Relaxed crystal structures

Co3O4 (Fd-3m), relaxed in PBE:
{"group": "Fd-3m", "origin": 2, "cell": {"a": 8.102}, "sites": [["Co", "8a", 0.125, 0.125, 0.125], ["Co", "16d", 0.5, 0.5, 0.5], ["O", "32e", 0.2628, 0.2628, 0.2628]]}

HgO (F-43m), no spin, relaxed in PBE:
{"group": "F-43m", "cell": {"a": 5.293}, "sites": [["Hg", "4a", 0, 0, 0], ["O", "4c", 0.25, 0.25, 0.25]]}

In2WO4 (Fd-3m), relaxed in PBE:
{"group": "Fd-3m", "origin": 2, "cell": {"a": 10.275}, "sites": [["W", "8a", 0.125, 0.125, 0.125], ["In", "16d", 0.5, 0.5, 0.5], ["O", "32e", 0.2261, 0.2261, 0.2261]]}

Lu2CdO4 (Fd-3m), relaxed in PBE:
{"group": "Fd-3m", "origin": 2, "cell": {"a": 9.446}, "sites": [["Cd", "8a", 0.125, 0.125, 0.125], ["Lu", "16d", 0.5, 0.5, 0.5], ["O", "32e", 0.2632, 0.2632, 0.2632]]}

CdSc2O4 (Fd-3m), relaxed in PBE:
{"group": "Fd-3m", "origin": 2, "cell": {"a": 9.067}, "sites": [["Cd", "8a", 0.125, 0.125, 0.125], ["Sc", "16d", 0.5, 0.5, 0.5], ["O", "32e", 0.2658, 0.2658, 0.2658]]}

MnIn2O4 (Fd-3m), relaxed in PBE:
{"group": "Fd-3m", "origin": 2, "cell": {"a": 9.122}, "sites": [["Mn", "8a", 0.125, 0.125, 0.125], ["In", "16d", 0.5, 0.5, 0.5], ["O", "32e", 0.2575, 0.2575, 0.2575]]}
